Relaxed crystal structures

La2Ru2Ga3 (P-1), relaxed in r2SCAN:
{"group": "P-1", "cell": {"a": 4.103, "b": 5.433, "c": 7.297, "alpha": 70.64, "beta": 75.35, "gamma": 70.74}, "sites": [["La", "2i", 0.3825, 0.5262, 0.7592], ["Ru", "2i", 0.3975, 0.0326, 0.2073], ["Ga", "1a", 0, 0, 0], ["Ga", "2i", 0.1333, 0.1508, 0.5591]]}

Ni4CuGa3 (Im-3m), relaxed in r2SCAN:
{"group": "Im-3m", "cell": {"a": 5.71}, "sites": [["Cu", "2a", 0, 0, 0], ["Ga", "6b", 0, 0.5, 0.5], ["Ni", "8c", 0.25, 0.25, 0.25]]}

Ni4ZnGa3 (Im-3m), relaxed in r2SCAN:
{"group": "Im-3m", "cell": {"a": 5.742}, "sites": [["Zn", "2a", 0, 0, 0], ["Ga", "6b", 0, 0.5, 0.5], ["Ni", "8c", 0.25, 0.25, 0.25]]}

Ni2ZnGa (P4/mmm), relaxed in r2SCAN:
{"group": "P4/mmm", "cell": {"a": 2.882, "c": 5.658}, "sites": [["Zn", "1a", 0, 0, 0], ["Ga", "1b", 0, 0, 0.5], ["Ni", "2h", 0.5, 0.5, 0.2557]]}

Ni2ZnGa (P21), relaxed in r2SCAN:
{"group": "P2_1", "cell": {"a": 4.601, "b": 4.595, "c": 4.578, "beta": 91.58}, "sites": [["Ni", "2a", 0.14, 0.145, 0.8956], ["Ni", "2a", 0.654, 0.3527, 0.5995], ["Ga", "2a", 0.8384, 0.842, 0.5963], ["Zn", "2a", 0.3499, 0.6509, 0.9092]]}
